Relaxed point defects in BeCdSn2As4 (I-42m)

Each is one defect in a periodic cell, named by the atoms that it adds and removes. Nearby atoms may have rearranged, and its site needn't be the most stable one. Unless it was free, the lattice is the bulk crystal's, which may come from another functional.

One interstitial Sn atom (As24Be6Cd6Sn13, charge +2), relaxed in r2SCAN+rVV10:
49
Lattice="2.9395 -8.8184 -5.7183 2.9395 8.8184 -5.7183 8.8184 -2.9395 5.7183" pbc="T T T"
Sn 6.152 -2.82 -8.318
As 4.246 -4.305 -6.993
As 4.268 1.634 -6.995
As 7.648 -1.383 -6.811
Cd 5.869 -5.907 -5.702
Be 2.963 -2.945 -5.737
Cd 11.698 0.038 -5.672
Be 2.939 8.713 -5.71
Be 8.805 -2.887 -5.644
Cd 5.828 0.078 -5.632
As 4.233 -7.545 -4.459
As 7.496 -4.266 -4.454
As 4.285 -1.652 -4.444
As 10.162 -1.636 -4.388
As 7.546 1.633 -4.437
As 4.304 4.283 -4.423
As 13.431 -4.332 -4.345
Sn 5.946 -8.764 -2.905
Sn 2.963 -5.894 -2.868
Sn 8.867 -5.829 -2.865
Sn 5.887 -2.97 -2.856
Sn 8.764 -0.057 -2.874
Sn 5.861 2.866 -2.9
Sn 11.771 -2.957 -2.817
Sn 2.991 -0.055 -2.83
As 10.46 1.331 -1.42
As 6.987 4.713 -1.44
As 7.241 -7.166 -1.312
As 4.564 -4.582 -1.276
As 1.319 -1.345 -1.294
As 7.185 -1.341 -1.262
As 4.571 1.321 -1.257
As 10.461 -4.551 -1.241
As 10.217 -10.657 -1.094
Cd 8.688 3.171 -0.457
Cd 2.969 -2.931 -0.051
Be 5.898 -5.889 -0.047
Cd 8.826 -2.931 -0.024
Be 5.92 0.019 -0.033
Be 11.763 -0.014 -0.043
As 10.491 -7.235 1.233
As 7.2 -4.563 1.225
As 4.579 -1.283 1.21
As 7.248 1.309 1.315
As 10.417 -1.373 1.357
Sn 10.119 1.617 1.403
Sn 8.884 -5.846 2.75
Sn 5.829 -2.959 2.759
Sn 8.634 -0.283 3.095

One interstitial Sn atom (As24Be6Cd6Sn13, charge +3, atomic moments summing to 0.6 μB), relaxed in r2SCAN+rVV10:
49
Lattice="2.9395 -8.8184 -5.7183 2.9395 8.8184 -5.7183 8.8184 -2.9395 5.7183" pbc="T T T"
Sn 6.134 -2.948 -8.471
As 4.292 -4.331 -6.974
As 7.592 -1.547 -6.88
As 4.339 1.739 -6.885
Be 2.928 -2.949 -5.685
Be 8.85 -2.944 -5.671
Cd 5.893 0.027 -5.677
Be 2.943 2.993 -5.67
Be 8.775 2.953 -5.731
Cd 5.906 -6.028 -5.618
As 7.437 -4.239 -4.496
As 4.266 -1.621 -4.487
As 4.179 -7.558 -4.41
As 10.134 -1.583 -4.438
As 7.505 1.647 -4.429
As 4.311 4.277 -4.45
As 13.492 -4.163 -4.295
Sn 11.761 -5.881 -3.131
Sn 5.888 -8.834 -2.879
Sn 2.967 -5.83 -2.851
Sn 5.851 -2.931 -2.889
Sn 2.946 -0.05 -2.887
Sn 8.815 0.033 -2.872
Sn 5.871 2.913 -2.87
Sn 8.796 5.844 -2.909
Sn 8.576 -5.876 -2.835
Sn 11.785 -2.673 -2.776
As 4.579 -4.528 -1.281
As 10.384 -4.505 -1.273
As 1.335 -1.349 -1.301
As 7.193 -1.311 -1.335
As 4.531 1.305 -1.315
As 10.496 1.298 -1.305
As 7.138 4.599 -1.308
As 10.345 -10.521 -1.23
As 7.116 -7.237 -1.215
Cd 8.832 2.964 -0.362
Be 5.818 -0.059 -0.146
Cd 8.816 -8.796 -0.005
Cd 2.976 -2.914 -0.017
Cd 8.701 -2.859 0.078
As 10.488 -1.366 1.233
As 10.446 -7.216 1.255
As 7.192 -4.602 1.26
As 4.586 -1.299 1.262
As 7.113 1.239 1.315
Sn 8.848 -5.883 2.821
Sn 8.8 -0.255 2.868
Be 8.858 -2.945 5.594

One interstitial Sn atom (As24Be6Cd6Sn13, charge +1, atomic moments summing to 0.6 μB), relaxed in r2SCAN+rVV10:
49
Lattice="2.9395 -8.8184 -5.7183 2.9395 8.8184 -5.7183 8.8184 -2.9395 5.7183" pbc="T T T"
Sn 6.186 -2.802 -8.259
As 4.201 -4.321 -7.024
As 4.265 1.656 -6.984
As 7.732 -1.331 -6.814
Be 2.968 -2.938 -5.763
Cd 5.86 -5.897 -5.744
Be 8.832 -2.88 -5.65
Cd 11.712 0.04 -5.694
Cd 5.854 0.081 -5.663
Be 2.946 8.68 -5.704
As 4.243 -7.548 -4.474
As 7.489 -4.25 -4.483
As 4.293 -1.644 -4.471
As 10.181 -1.63 -4.387
As 7.557 1.64 -4.44
As 4.3 4.282 -4.407
As 13.44 -4.337 -4.323
Sn 8.732 5.808 -2.959
Sn 5.98 -8.739 -2.923
Sn 2.966 -5.9 -2.88
Sn 8.874 -5.794 -2.895
Sn 5.886 -2.959 -2.874
Sn 2.976 -0.064 -2.858
Sn 8.781 -0.049 -2.876
Sn 5.842 2.84 -2.925
Sn 11.794 -2.937 -2.826
As 10.447 1.337 -1.382
As 6.959 4.661 -1.448
As 7.269 -7.137 -1.331
As 4.569 -4.576 -1.293
As 10.464 -4.527 -1.256
As 1.315 -1.369 -1.317
As 7.186 -1.334 -1.27
As 4.555 1.298 -1.277
As 10.129 -10.789 -1.032
Cd 8.716 3.184 -0.435
Be 5.908 -5.88 -0.053
Cd 2.966 -2.938 -0.042
Cd 8.847 -2.901 -0.01
Be 5.928 0.035 -0.036
Be 11.747 0.005 0
As 10.512 -7.237 1.21
As 7.212 -4.555 1.217
As 4.598 -1.286 1.206
As 7.24 1.344 1.309
As 10.407 -1.338 1.396
Sn 10.075 1.62 1.528
Sn 8.865 -5.891 2.741
Sn 8.528 -0.341 3.17

As in place of one Be atom (As25Be5Cd6Sn12, charge +3), relaxed in r2SCAN+rVV10:
48
Lattice="2.9395 -8.8184 -5.7183 2.9395 8.8184 -5.7183 8.8184 -2.9395 5.7183" pbc="T T T"
Sn 5.966 -2.983 -8.514
Sn 8.889 -0.072 -8.5
Sn 5.811 3.006 -8.497
As 4.246 -4.238 -6.987
As 7.495 -1.604 -6.929
As 4.263 1.621 -6.94
Cd 5.939 -5.825 -5.829
Be 8.799 2.923 -5.751
Be 8.806 -2.957 -5.716
Cd 5.872 0.003 -5.665
As 2.94 8.815 -5.718
Cd 11.69 0.054 -5.589
Cd 5.94 5.839 -5.599
As 7.51 1.621 -4.453
As 7.491 -4.259 -4.439
As 4.244 -1.64 -4.441
As 10.097 -1.628 -4.438
As 4.26 4.241 -4.438
As 4.372 -7.388 -4.324
As 13.256 -4.365 -4.331
Sn 8.817 -5.868 -2.874
Sn 5.883 -2.931 -2.866
Sn 8.785 -0.002 -2.858
Sn 3.009 0.083 -2.928
Sn 5.899 2.92 -2.878
Sn 11.668 2.888 -2.928
Sn 8.779 5.78 -2.913
Sn 11.686 -2.854 -2.793
As 10.332 -10.328 -1.366
As 1.427 -1.419 -1.385
As 7.214 -7.181 -1.275
As 10.434 -4.571 -1.28
As 4.57 -4.539 -1.274
As 7.189 -1.324 -1.273
As 4.587 1.318 -1.273
As 10.432 1.301 -1.286
As 7.168 4.561 -1.275
Cd 8.759 2.884 -0.113
Be 11.748 -5.862 -0.017
Cd 8.823 -2.931 -0.043
Be 5.898 -0.006 -0.024
Be 11.756 0.021 -0.015
As 7.2 -4.562 1.202
As 10.442 -1.319 1.221
As 10.453 -7.178 1.274
As 4.603 -1.303 1.29
As 7.183 1.314 1.276
Sn 8.898 0.056 2.784

As in place of one Be atom (As25Be5Cd6Sn12, charge +1, atomic moments summing to 1.1 μB), loosely relaxed in r2SCAN+rVV10:
48
Lattice="2.9395 -8.8184 -5.7183 2.9395 8.8184 -5.7183 8.8184 -2.9395 5.7183" pbc="T T T"
Sn 5.924 -2.992 -8.519
Sn 8.892 -0.056 -8.474
Sn 5.843 2.972 -8.487
As 4.221 -4.28 -6.975
As 7.507 -1.639 -6.935
As 4.242 1.618 -6.932
Cd 5.93 -5.832 -5.776
Be 8.824 -2.954 -5.69
Cd 5.914 0.022 -5.697
Cd 11.7 0.014 -5.566
Cd 5.908 5.816 -5.611
As 4.291 -1.642 -4.475
As 7.513 -4.259 -4.415
As 10.102 -1.642 -4.38
As 7.525 1.635 -4.43
As 4.251 4.229 -4.406
As 4.422 -7.378 -4.255
As 13.357 -4.286 -4.336
Sn 11.687 2.851 -2.984
Sn 8.69 5.814 -3.001
Sn 5.877 -2.947 -2.856
Sn 2.996 0.029 -2.944
Sn 5.893 2.918 -2.864
Sn 8.816 -5.889 -2.845
Sn 11.697 -2.918 -2.782
Sn 8.792 0.002 -2.84
As 10.196 -10.297 -1.484
As 1.452 -1.507 -1.461
As 7.172 -1.316 -1.265
As 4.554 1.316 -1.289
As 10.439 1.32 -1.276
As 7.175 4.576 -1.284
As 7.233 -7.194 -1.222
As 10.408 -4.585 -1.225
As 4.579 -4.55 -1.244
Cd 8.838 2.983 -0.075
Be 5.878 -5.891 -0.019
Be 11.755 -5.88 -0.006
Cd 8.812 -2.913 -0.016
Be 5.879 0.02 -0.027
Be 11.75 0.022 0.002
As 7.193 -4.555 1.216
As 4.526 -1.264 1.232
As 7.187 1.377 1.223
As 10.489 -7.229 1.266
As 10.43 -1.304 1.251
Sn 8.817 0.058 2.776
As 8.888 -2.858 5.57

As in place of one Cd atom (As25Be6Cd5Sn12, charge +3), relaxed in r2SCAN+rVV10:
48
Lattice="2.9395 -8.8184 -5.7183 2.9395 8.8184 -5.7183 8.8184 -2.9395 5.7183" pbc="T T T"
Sn 5.803 -2.947 -8.603
As 4.251 -4.294 -7.021
As 7.444 -1.548 -6.953
As 4.332 1.559 -6.945
Cd 5.892 -5.85 -5.726
As 5.884 0.002 -5.696
Cd 5.856 5.888 -5.712
Be 8.825 -2.884 -5.609
Be 2.924 2.877 -5.609
As 4.267 -7.491 -4.481
As 13.393 -4.253 -4.499
As 4.303 -1.582 -4.48
As 7.459 1.583 -4.471
As 7.521 -4.26 -4.445
As 10.226 -1.566 -4.427
As 4.243 4.273 -4.431
Sn 5.899 -8.744 -2.885
Sn 3.023 -5.861 -2.891
Sn 8.84 -5.897 -2.89
Sn 11.759 -3.022 -2.878
Sn 5.959 -2.945 -2.853
Sn 11.76 2.938 -2.854
Sn 8.842 -0.072 -2.806
Sn 2.923 0.061 -2.846
Sn 5.805 2.963 -2.82
Sn 8.797 5.893 -2.834
As 10.437 -10.43 -1.276
As 7.235 -7.197 -1.278
As 10.401 -4.561 -1.274
As 4.547 -4.504 -1.288
As 1.334 -1.324 -1.289
As 10.498 1.266 -1.273
As 7.14 4.613 -1.261
As 7.18 -1.327 -1.224
As 4.552 1.314 -1.249
Be 5.846 -5.901 -0.145
Be 11.797 -5.855 -0.13
Cd 8.916 -8.743 -0.001
Cd 8.715 -3.045 0.035
Be 5.841 -0.013 0.015
Cd 8.811 2.927 -0.016
As 7.193 1.305 1.238
As 10.53 -7.112 1.31
As 7.06 -4.676 1.336
As 10.368 -1.388 1.256
As 4.525 -1.338 1.294
Sn 8.79 -0.018 2.827
Be 8.837 -2.921 5.667

Be in place of one As atom (As23Be7Cd6Sn12, charge +1), loosely relaxed in r2SCAN+rVV10:
48
Lattice="2.9395 -8.8184 -5.7183 2.9395 8.8184 -5.7183 8.8184 -2.9395 5.7183" pbc="T T T"
Be 6.478 0.597 -9.64
Sn 5.981 -2.947 -8.439
As 4.22 -4.272 -6.956
As 7.591 -1.582 -6.913
As 4.3 1.703 -6.925
Cd 6.039 -5.735 -5.856
Cd 5.892 0.01 -5.694
Cd 11.679 0.049 -5.723
Be 2.971 2.988 -5.668
Be 8.836 -2.934 -5.641
As 4.277 -1.626 -4.443
As 10.151 -1.593 -4.384
As 7.509 1.631 -4.409
As 4.295 4.293 -4.378
As 7.514 -4.235 -4.346
As 13.667 -3.967 -4.232
Sn 2.926 -6.012 -3.051
Sn 5.742 -8.829 -3.048
Sn 2.958 0.022 -2.911
Sn 8.794 -5.909 -2.798
Sn 5.833 -2.948 -2.8
Sn 8.824 0.031 -2.803
Sn 5.92 2.952 -2.809
Sn 11.734 -2.837 -2.732
As 7.092 -7.271 -1.351
As 4.463 -4.643 -1.353
As 10.381 -10.365 -1.324
As 10.446 -4.565 -1.253
As 1.379 -1.363 -1.345
As 4.563 1.283 -1.251
As 7.203 -1.316 -1.247
As 10.49 1.369 -1.23
As 7.233 4.615 -1.216
Be 11.485 5.613 -0.477
Be 5.839 -5.894 -0.068
Be 11.742 -5.868 0.026
Cd 2.993 -2.967 0.001
Cd 8.81 -2.95 0.017
Be 5.937 0.025 0.022
Cd 8.922 3.044 -0.005
As 10.421 -7.208 1.23
As 7.162 -4.58 1.247
As 4.582 -1.296 1.236
As 10.448 -1.301 1.248
As 7.251 1.409 1.278
Sn 8.815 -5.902 2.792
Sn 5.847 -2.931 2.808
Sn 8.839 0.01 2.814

Be in place of one As atom (As23Be7Cd6Sn12, charge +3), relaxed in r2SCAN+rVV10:
48
Lattice="2.9395 -8.8184 -5.7183 2.9395 8.8184 -5.7183 8.8184 -2.9395 5.7183" pbc="T T T"
Be 6.428 0.544 -9.545
Sn 5.984 -2.952 -8.479
As 4.225 -4.253 -6.999
As 7.589 -1.56 -6.957
As 4.297 1.719 -6.969
Cd 6.029 -5.734 -5.885
Be 2.951 -2.925 -5.669
Cd 5.885 0.018 -5.7
Cd 11.682 0.022 -5.728
Be 8.803 2.937 -5.684
Be 8.858 -2.932 -5.618
Be 2.965 3.003 -5.624
As 4.284 -1.612 -4.452
As 7.509 -4.23 -4.391
As 10.133 -1.574 -4.404
As 7.5 1.628 -4.415
As 4.316 4.279 -4.397
As 13.642 -3.991 -4.269
Sn 5.812 -8.792 -3.005
Sn 2.964 -5.952 -2.994
Sn 2.963 0.026 -2.911
Sn 8.832 -5.884 -2.831
Sn 5.864 -2.92 -2.823
Sn 11.731 -2.835 -2.767
Sn 8.812 0.036 -2.804
Sn 5.917 2.945 -2.806
As 7.113 -7.202 -1.359
As 4.542 -4.635 -1.356
As 1.4 -1.377 -1.354
As 10.395 -10.349 -1.346
As 10.464 -4.556 -1.274
As 4.565 1.28 -1.259
As 10.509 1.35 -1.258
As 7.208 -1.314 -1.245
As 7.23 4.633 -1.247
Be 11.455 5.574 -0.51
Cd 2.988 -2.982 0.004
Cd 8.83 -2.946 0.002
Be 5.93 0.033 0.037
Cd 8.903 3.025 -0.049
As 10.435 -7.221 1.178
As 4.577 -1.298 1.199
As 10.461 -1.311 1.231
As 7.263 1.407 1.248
As 7.202 -4.556 1.252
Sn 8.839 -5.909 2.797
Sn 5.858 -2.915 2.808
Sn 8.852 0.015 2.793

Be in place of one As atom (As23Be7Cd6Sn12, charge -1), loosely relaxed in r2SCAN+rVV10:
48
Lattice="2.9395 -8.8184 -5.7183 2.9395 8.8184 -5.7183 8.8184 -2.9395 5.7183" pbc="T T T"
Be 6.701 0.814 -9.815
Sn 8.69 0.045 -8.642
Sn 5.93 2.79 -8.634
Sn 5.979 -2.889 -8.425
As 4.304 -4.337 -6.946
As 7.619 -1.609 -6.858
As 4.269 1.731 -6.866
Cd 5.149 -6.635 -5.704
Cd 5.911 0.025 -5.71
Cd 11.72 -0.017 -5.689
Be 8.747 -3.067 -5.595
Be 2.942 3.018 -5.631
As 7.282 -4.511 -4.558
As 4.285 -1.657 -4.51
As 10.12 -1.663 -4.373
As 7.509 1.654 -4.393
As 4.3 4.338 -4.374
As 13.82 -3.834 -4.282
Sn 8.767 -5.886 -2.896
Sn 5.88 -3.013 -2.909
Sn 3.022 0 -2.942
Sn 11.833 -2.836 -2.76
Sn 8.84 0.035 -2.808
Sn 5.893 2.974 -2.776
As 10.401 -10.357 -1.391
As 1.379 -1.322 -1.393
As 7.18 -7.24 -1.287
As 4.512 -4.57 -1.294
As 10.472 -4.586 -1.332
As 7.189 -1.337 -1.306
As 4.498 1.357 -1.229
As 10.497 1.405 -1.241
As 7.256 4.645 -1.239
Be 0.214 0.238 -0.384
Be 5.909 0.043 -0.05
Be 5.87 -5.872 -0.045
Be 11.744 -5.944 -0.039
Cd 2.986 -2.887 0.003
Cd 8.861 -2.937 -0.049
Cd 9.04 3.189 0.011
As 7.2 -4.554 1.217
As 7.273 1.465 1.17
As 10.466 -7.261 1.279
As 10.437 -1.287 1.269
As 4.57 -1.226 1.268
Sn 8.853 -5.877 2.771
Sn 5.875 -2.892 2.772
Sn 8.8 0.092 2.78

Be in place of one As atom (As23Be7Cd6Sn12, charge +2, atomic moments summing to 0.6 μB), relaxed in r2SCAN+rVV10:
48
Lattice="2.9395 -8.8184 -5.7183 2.9395 8.8184 -5.7183 8.8184 -2.9395 5.7183" pbc="T T T"
Be 6.459 0.574 -9.577
Sn 5.984 -2.947 -8.463
As 4.226 -4.262 -6.982
As 7.591 -1.571 -6.937
As 4.3 1.712 -6.948
Cd 6.038 -5.733 -5.879
Be 2.941 -2.926 -5.689
Cd 5.894 0.018 -5.699
Cd 11.688 0.033 -5.728
Be 8.797 2.934 -5.738
Be 2.971 2.998 -5.651
Be 8.849 -2.931 -5.632
As 4.284 -1.618 -4.455
As 7.515 -4.233 -4.374
As 10.144 -1.582 -4.397
As 7.509 1.634 -4.416
As 4.308 4.289 -4.392
As 13.663 -3.971 -4.255
Sn 5.784 -8.809 -3.025
Sn 2.95 -5.98 -3.021
Sn 2.964 0.025 -2.918
Sn 8.82 -5.893 -2.819
Sn 5.854 -2.93 -2.819
Sn 11.737 -2.836 -2.752
Sn 8.82 0.036 -2.806
Sn 5.922 2.952 -2.81
As 7.111 -7.234 -1.358
As 4.51 -4.635 -1.36
As 1.394 -1.371 -1.357
As 10.392 -10.357 -1.342
As 10.458 -4.558 -1.267
As 7.209 -1.314 -1.251
As 4.567 1.284 -1.262
As 10.502 1.363 -1.249
As 7.235 4.628 -1.235
Be 11.479 5.596 -0.5
Cd 2.995 -2.972 -0.001
Cd 8.825 -2.943 0.001
Be 5.936 0.031 0.021
Cd 8.911 3.034 -0.034
As 10.432 -7.213 1.2
As 7.188 -4.564 1.242
As 4.585 -1.295 1.213
As 10.458 -1.303 1.235
As 7.259 1.408 1.259
Sn 8.83 -5.904 2.789
Sn 5.857 -2.923 2.802
Sn 8.849 0.014 2.799

Be in place of one Sn atom (As24Be7Cd6Sn11, charge -2), relaxed in r2SCAN+rVV10:
48
Lattice="2.9395 -8.8184 -5.7183 2.9395 8.8184 -5.7183 8.8184 -2.9395 5.7183" pbc="T T T"
Sn 5.888 -2.933 -8.567
As 4.417 1.825 -7.166
As 4.266 -4.257 -6.972
As 7.491 -1.584 -6.978
Cd 5.795 0.084 -5.799
Be 2.993 2.901 -5.786
Be 2.992 -8.768 -5.676
Be 8.808 -2.929 -5.721
Cd 5.798 -5.948 -5.618
As 4.269 -1.616 -4.46
As 7.491 1.61 -4.454
As 4.255 4.267 -4.458
As 7.485 -4.264 -4.445
As 13.387 -4.243 -4.435
As 10.163 -1.625 -4.438
As 4.06 -7.351 -4.264
Sn 5.801 -8.745 -2.903
Be 2.931 -5.874 -2.88
Sn 2.939 -0.024 -2.85
Sn 8.809 -0.017 -2.861
Sn 5.866 2.934 -2.872
Sn 8.825 -5.859 -2.841
Sn 5.796 -3.03 -2.829
Sn 11.843 -2.859 -2.803
As 4.399 -4.762 -1.46
As 10.439 -10.427 -1.252
As 7.206 -7.205 -1.259
As 10.478 -4.542 -1.264
As 7.164 -1.355 -1.284
As 1.311 -1.333 -1.254
As 4.539 1.334 -1.255
As 10.437 1.315 -1.274
As 7.192 4.563 -1.278
Be 5.818 -5.848 -0.067
Cd 3.011 -3.023 -0.104
Cd 8.814 -2.951 0.011
Be 5.863 -0.014 -0.007
Cd 8.83 2.947 0.007
Cd 8.89 -8.734 0.089
Be 11.714 -5.928 0.051
As 7.188 -4.596 1.272
As 4.515 -1.324 1.265
As 10.465 -1.323 1.263
As 7.196 1.311 1.284
As 10.632 -7.338 1.443
Sn 8.893 -5.951 2.81
Sn 5.888 -2.927 2.852
Sn 8.84 -0.008 2.865

Cd in place of one As atom (As23Be6Cd7Sn12, charge +1), loosely relaxed in r2SCAN+rVV10:
48
Lattice="2.9395 -8.8184 -5.7183 2.9395 8.8184 -5.7183 8.8184 -2.9395 5.7183" pbc="T T T"
Sn 5.962 -2.96 -8.468
As 7.583 -1.57 -6.967
As 4.3 1.705 -6.977
As 4.233 -4.29 -6.938
Cd 5.944 -5.843 -5.74
Be 8.803 -2.951 -5.686
Be 2.946 -2.894 -5.72
Cd 5.903 0.03 -5.741
Cd 11.738 0.037 -5.669
Be 2.957 2.969 -5.708
Cd 5.921 5.888 -5.62
As 4.3 -1.607 -4.458
Cd 3.795 -7.927 -4.375
As 7.491 -4.258 -4.368
As 10.13 -1.604 -4.433
As 7.494 1.638 -4.419
As 4.273 4.264 -4.391
As 13.525 -4.133 -4.321
Sn 5.971 -8.841 -2.967
Sn 2.895 -5.766 -2.951
Sn 2.963 0.016 -2.912
Sn 8.808 5.844 -2.872
Sn 8.827 -5.876 -2.798
Sn 5.863 -2.918 -2.809
Sn 11.752 -2.837 -2.811
Sn 8.831 0.032 -2.846
Sn 5.891 2.933 -2.807
As 10.41 -10.389 -1.295
As 7.182 -7.218 -1.274
As 4.512 -4.546 -1.276
As 10.482 -4.523 -1.28
As 1.385 -1.378 -1.336
As 7.239 -1.301 -1.269
As 10.466 1.353 -1.254
As 4.546 1.271 -1.23
As 7.207 4.577 -1.221
Be 11.384 5.471 -0.533
Be 5.848 -5.878 -0.031
Cd 8.821 -2.952 0.007
Be 5.955 0.007 0.005
Cd 8.886 2.998 0.013
As 10.401 -7.105 1.226
As 10.452 -1.307 1.248
As 7.174 -4.568 1.252
As 4.679 -1.337 1.262
As 7.233 1.382 1.293
Sn 8.789 -5.887 2.804
Sn 8.847 0.002 2.821

Cd in place of one As atom (As23Be6Cd7Sn12, charge -1), loosely relaxed in r2SCAN+rVV10:
48
Lattice="2.9395 -8.8184 -5.7183 2.9395 8.8184 -5.7183 8.8184 -2.9395 5.7183" pbc="T T T"
Sn 5.932 -2.882 -8.526
Sn 5.921 2.914 -8.524
As 4.245 -4.237 -7.007
As 7.559 -1.617 -6.918
As 4.224 1.689 -6.892
Cd 5.866 -5.934 -5.876
Be 8.765 -3.012 -5.661
Cd 5.878 0.009 -5.731
Cd 11.783 -0.029 -5.614
Cd 5.877 5.936 -5.64
Cd 4.05 -7.689 -4.586
As 4.278 -1.638 -4.451
As 7.424 -4.349 -4.402
As 13.568 -4.049 -4.391
As 10.111 -1.656 -4.4
As 7.52 1.62 -4.449
As 4.25 4.275 -4.404
Sn 2.945 -0.012 -2.891
Sn 5.906 2.937 -2.852
Sn 5.89 -8.751 -2.841
Sn 8.812 -5.911 -2.816
Sn 5.846 -2.969 -2.812
Sn 11.791 -2.875 -2.801
Sn 8.821 0.013 -2.829
As 10.332 -10.416 -1.379
As 1.325 -1.39 -1.371
As 10.476 -4.567 -1.288
As 7.217 -1.335 -1.265
As 4.607 1.268 -1.305
As 10.438 1.368 -1.255
As 7.199 4.586 -1.264
As 7.258 -7.215 -1.177
As 4.538 -4.52 -1.178
Be 5.898 -5.872 -0.016
Be 11.741 -5.899 0.019
Cd 8.831 -2.975 -0.002
Be 5.925 -0.015 0.009
Be 11.705 0.031 0.049
Cd 8.919 3.084 0.039
As 7.235 1.393 1.236
As 10.478 -7.231 1.308
As 7.183 -4.582 1.259
As 4.567 -1.263 1.29
As 10.41 -1.313 1.291
Sn 8.827 -5.926 2.772
Sn 5.827 -2.936 2.769
Sn 8.789 0.02 2.836
Be 8.707 -3.023 5.254

Cd in place of one As atom (As23Be6Cd7Sn12, charge -3), relaxed in r2SCAN+rVV10:
48
Lattice="2.9395 -8.8184 -5.7183 2.9395 8.8184 -5.7183 8.8184 -2.9395 5.7183" pbc="T T T"
Sn 5.872 -2.946 -8.518
As 7.525 -1.643 -6.955
As 4.291 -4.288 -6.906
As 4.234 1.668 -6.938
Be 2.959 -2.937 -5.67
Be 8.83 -2.94 -5.689
Cd 5.887 0.009 -5.737
Cd 5.843 5.882 -5.671
Cd 5.956 -5.843 -5.571
Cd 4.081 -7.637 -4.856
As 7.553 1.598 -4.451
As 13.353 -4.25 -4.393
As 4.275 -1.596 -4.384
As 10.172 -1.62 -4.419
As 4.22 4.245 -4.401
As 7.556 -4.202 -4.342
Sn 5.765 -8.71 -2.964
Sn 3.046 -5.978 -2.937
Sn 5.874 2.882 -2.864
Sn 8.727 5.885 -2.915
Sn 8.795 -5.912 -2.767
Sn 5.861 -2.952 -2.781
Sn 11.77 -2.915 -2.807
Sn 2.904 -0.017 -2.783
Sn 8.828 -0.005 -2.848
As 10.342 -10.502 -1.291
As 1.231 -1.399 -1.295
As 10.415 1.333 -1.253
As 7.173 4.53 -1.265
As 7.177 -7.25 -1.216
As 4.523 -4.559 -1.219
As 10.466 -4.563 -1.232
As 7.216 -1.309 -1.235
As 4.548 1.326 -1.212
Be 11.493 5.638 -0.272
Cd 8.864 -8.794 0.045
Be 5.891 -5.878 -0.024
Be 5.865 -0.029 0.039
Be 11.713 -0.009 0.036
Cd 8.808 -2.972 0.057
Cd 8.782 2.934 0.065
As 10.492 -7.211 1.299
As 7.148 -4.593 1.286
As 4.505 -1.301 1.278
As 10.423 -1.329 1.335
As 7.171 1.291 1.355
Sn 8.814 -5.944 2.783
Sn 8.796 -0.03 2.942

Cd in place of one As atom (As23Be6Cd7Sn12, charge +2, atomic moments summing to 0.6 μB), loosely relaxed in r2SCAN+rVV10:
48
Lattice="2.9395 -8.8184 -5.7183 2.9395 8.8184 -5.7183 8.8184 -2.9395 5.7183" pbc="T T T"
Sn 5.957 -2.963 -8.489
As 4.23 -4.283 -6.956
As 7.564 -1.564 -6.974
As 4.305 1.694 -6.989
Cd 5.937 -5.835 -5.758
Be 2.951 -2.902 -5.714
Be 8.811 -2.949 -5.68
Cd 5.898 0.028 -5.722
Cd 11.724 0.007 -5.666
Be 8.798 2.948 -5.699
Be 2.961 2.976 -5.699
Cd 5.895 5.876 -5.628
As 4.294 -1.611 -4.455
Cd 3.798 -7.934 -4.41
As 7.488 -4.257 -4.385
As 10.114 -1.605 -4.424
As 7.494 1.636 -4.41
As 4.278 4.252 -4.393
As 13.513 -4.141 -4.336
Sn 5.994 -8.832 -2.898
Sn 2.912 -5.745 -2.885
Sn 2.963 0.019 -2.914
Sn 11.733 2.914 -2.904
Sn 8.797 5.847 -2.873
Sn 8.844 -5.864 -2.815
Sn 5.878 -2.904 -2.821
Sn 11.75 -2.847 -2.821
Sn 8.822 0.032 -2.831
Sn 5.891 2.931 -2.802
As 10.406 -10.379 -1.311
As 7.196 -7.181 -1.265
As 4.553 -4.537 -1.265
As 10.483 -4.524 -1.278
As 1.389 -1.377 -1.34
As 7.23 -1.301 -1.257
As 10.469 1.345 -1.253
As 4.541 1.272 -1.231
As 7.205 4.582 -1.227
Be 11.362 5.458 -0.542
Cd 8.83 -2.943 -0.002
Be 5.938 0.014 0.012
Cd 8.876 2.993 0.001
As 10.417 -7.142 1.205
As 4.644 -1.329 1.244
As 10.46 -1.31 1.239
As 7.197 -4.554 1.258
As 7.231 1.377 1.284
Sn 8.853 0.004 2.808

Cd in place of one Sn atom (As24Be6Cd7Sn11, charge -2), relaxed in r2SCAN+rVV10:
48
Lattice="2.9395 -8.8184 -5.7183 2.9395 8.8184 -5.7183 8.8184 -2.9395 5.7183" pbc="T T T"
Sn 5.872 -2.943 -8.57
Cd 5.877 2.923 -8.571
As 4.245 -4.245 -6.964
As 7.491 -1.602 -6.995
As 4.222 1.637 -6.978
Cd 5.844 -5.913 -5.675
Be 8.801 -2.933 -5.729
Cd 5.827 0.022 -5.74
As 4.231 -7.534 -4.453
As 10.141 -1.611 -4.462
As 7.515 1.618 -4.473
As 4.242 4.258 -4.461
As 7.483 -4.251 -4.443
As 13.377 -4.247 -4.434
As 4.269 -1.64 -4.425
Sn 5.845 -8.804 -2.917
Sn 8.793 -5.877 -2.854
Sn 8.835 0.014 -2.868
Sn 5.884 2.934 -2.893
Sn 5.856 -2.98 -2.8
Sn 11.769 -2.894 -2.834
Sn 2.95 -0.014 -2.845
As 7.168 -7.21 -1.291
As 4.575 -4.592 -1.264
As 10.424 -4.538 -1.307
As 1.334 -1.358 -1.278
As 7.215 -1.303 -1.286
As 4.572 1.34 -1.274
As 10.456 1.337 -1.288
As 7.186 4.559 -1.279
As 10.426 -10.455 -1.232
Cd 8.83 -8.759 0.015
Be 11.706 -5.854 -0.008
Be 5.897 -5.842 -0.005
Cd 2.997 -2.965 -0.02
Cd 8.812 -2.94 0.008
Be 0.046 -0.03 -0.017
Be 5.887 -0.002 -0.009
Be 11.723 -0.039 -0.003
Cd 8.832 2.946 -0.001
As 10.473 -7.196 1.256
As 7.209 -4.57 1.305
As 4.577 -1.321 1.289
As 10.416 -1.318 1.316
As 7.199 1.322 1.287
Sn 8.885 -5.908 2.801
Sn 5.892 -2.941 2.865
Sn 8.799 -0.007 2.899
